Relaxed structures from a DFT study of a recoiling Si atom in SiC (P63mc); 4H polytype, on one of the polytype's inequivalent sites, bonded to 4 C, 192-atom cell at 0 K, away from that neighbour, 69° from pointing at a bonded neighbour, 69° from the c axis, on a line that passes 1.6 Å from the C atom 3.2 Å ahead

They can include metastable forms, forms that only their symmetry keeps from distorting, and reference structures, such as a clean host or a free molecule. Many lattices were held, and may come from another functional. Learned potentials proposed many of the starting structures, and made any amorphous part.

A supercell after a recoil (96 C and 96 Si atoms), relaxed in r2SCAN:
192
Lattice="-9.2314 0 10.075 9.2314 0 10.075 9.2314 10.6595 0" pbc="T T T"
C -0.015 0.106 1.921
C 1.534 2.755 1.926
C 3.068 5.426 1.925
C 6.153 5.426 1.924
C 7.688 8.087 1.929
Si -0.02 1.881 2.552
Si 3.073 1.88 2.561
Si 4.611 4.538 2.556
Si 6.143 7.207 2.551
Si 7.672 9.874 2.551
Si 10.738 9.896 2.566
C -0.007 1.874 4.443
C 3.073 1.87 4.442
C 4.611 4.535 4.445
C 3.074 7.204 4.449
C 6.149 7.204 4.449
C 7.691 9.862 4.449
C 10.758 9.869 4.449
C 1.533 4.536 4.452
C 7.689 4.537 4.452
C 9.227 7.198 4.457
C 4.611 9.869 4.457
Si -3.076 0.097 5.073
Si -0.014 0.102 5.078
Si 3.061 0.103 5.085
Si -1.547 2.744 5.081
Si 1.532 2.751 5.076
Si 4.611 2.755 5.09
Si 3.077 5.425 5.07
Si 6.145 5.426 5.069
Si 9.225 5.42 5.079
Si 4.611 8.095 5.064
Si 7.685 8.094 5.069
Si 10.738 8.11 5.11
C 3.065 0.096 6.946
C 6.157 0.096 6.945
C 1.53 2.751 6.942
C 4.611 2.753 6.947
C 7.691 2.751 6.942
C -6.161 0.098 6.965
C -3.08 0.099 6.965
C -0.009 0.098 6.963
C -1.539 2.767 6.966
C -0.006 5.42 6.963
C 3.076 5.43 6.961
C 6.146 5.43 6.96
C 9.228 5.42 6.963
C 1.53 8.093 6.96
C 4.611 8.094 6.981
C 7.693 8.094 6.96
C 10.76 8.093 6.98
Si 4.611 6.302 7.532
Si -4.621 0.987 7.587
Si -1.538 0.991 7.593
Si 1.544 0.985 7.592
Si 7.678 0.985 7.591
Si -3.081 3.645 7.597
Si 0.01 3.637 7.605
Si 3.077 3.62 7.616
Si 6.144 3.62 7.615
Si 9.211 3.637 7.605
Si 1.526 6.314 7.573
Si 7.696 6.314 7.573
Si 10.758 6.315 7.607
Si 3.057 8.991 7.568
Si 6.165 8.991 7.568
Si 9.227 8.989 7.6
Si 12.302 9.001 7.621
Si 4.611 0.981 7.652
C 4.611 0.808 9.42
C 2.926 3.679 9.396
C 6.297 3.679 9.396
C -7.702 0.989 9.49
C -4.621 0.987 9.487
C -1.539 0.99 9.489
C 1.533 0.974 9.482
C 7.689 0.974 9.481
C -3.089 3.649 9.49
C -0.03 3.634 9.498
C 9.252 3.635 9.498
C -1.54 6.305 9.495
C 4.61 6.338 9.525
C 10.763 6.306 9.495
C 13.842 6.315 9.495
C 1.49 6.363 9.478
C 7.732 6.364 9.478
C -0.007 8.991 9.494
C 3.046 9.007 9.475
C 6.176 9.007 9.475
C 9.23 8.991 9.494
C 12.278 8.957 9.502
C 15.407 8.956 9.502
Si 2.904 5.301 9.939
Si 6.319 5.301 9.94
Si 4.611 8.235 9.981
Si -6.17 0.13 10.104
Si -3.071 0.13 10.103
Si 0.015 0.111 10.106
Si 3.119 0.123 10.089
Si 6.103 0.123 10.088
Si 9.207 0.111 10.105
Si -4.621 2.771 10.108
Si -1.549 2.768 10.109
Si 1.566 2.754 10.084
Si 7.656 2.754 10.084
Si 10.77 2.768 10.11
Si -3.085 5.427 10.11
Si -0.025 5.405 10.102
Si 9.247 5.406 10.103
Si 12.306 5.427 10.111
Si -1.545 8.084 10.113
Si 1.507 8.113 10.107
Si 7.715 8.113 10.107
Si 10.768 8.084 10.114
Si 13.842 8.108 10.107
Si 4.611 6.244 11.336
C -6.16 0.081 11.992
C -3.081 0.081 11.992
C 0.005 0.106 11.996
C 3.07 0.087 11.998
C 6.152 0.087 11.997
C -4.621 2.758 11.995
C -1.544 2.756 12
C 1.549 2.763 11.991
C 7.673 2.763 11.991
C 0.011 5.427 11.999
C 9.211 5.427 11.999
C 3.109 5.465 11.989
C 6.114 5.465 11.988
C 4.611 8.007 11.972
C 1.502 8.114 12.001
C 7.72 8.114 12.001
C 10.765 8.087 12.004
C 13.842 8.091 11.999
C 4.611 2.712 12.144
Si -3.083 1.88 12.636
Si 0.01 1.881 12.626
Si 3.105 1.865 12.614
Si 6.117 1.865 12.613
Si -1.546 4.532 12.633
Si 1.51 4.499 12.635
Si 7.711 4.499 12.635
Si 10.767 4.531 12.633
Si -0.033 7.2 12.641
Si 9.256 7.2 12.64
Si 12.31 7.207 12.627
Si 4.611 9.908 12.643
Si 7.714 9.896 12.64
Si 10.781 9.874 12.626
Si 13.842 9.878 12.621
Si 2.938 7.269 12.744
Si 6.284 7.269 12.743
Si 4.61 4.319 12.758
C -3.083 1.87 14.516
C -0.003 1.874 14.517
C 3.051 1.855 14.543
C 6.171 1.856 14.543
C 1.548 4.54 14.519
C 7.674 4.541 14.519
C 9.226 7.198 14.531
C 4.611 9.861 14.513
C 7.695 9.869 14.524
C 10.762 9.862 14.524
C 4.611 4.562 14.586
C 3.063 7.217 14.57
C 6.159 7.217 14.57
Si 3.067 0.096 15.148
Si 4.611 2.727 15.14
Si 10.769 8.093 15.144
Si -3.071 0.104 15.159
Si 0.004 0.102 15.153
Si 1.538 2.744 15.156
Si -1.541 2.752 15.151
Si 3.066 5.423 15.185
Si 6.156 5.424 15.185
Si 9.228 5.42 15.154
Si 4.611 8.113 15.188
Si 7.716 8.11 15.185
C 0 0.098 17.038
C 1.53 2.767 17.041
C 4.611 2.76 17.037
C 3.067 5.431 17.055
C 6.154 5.432 17.055
C 4.611 8.101 17.053
C 7.694 8.093 17.055
Si 1.529 0.991 17.668
Si 3.071 3.645 17.672
Si 4.61 6.323 17.683
Si 7.695 6.315 17.681
Si 6.151 9.001 17.695
Si 9.227 8.989 17.675
C 3.079 3.648 19.565
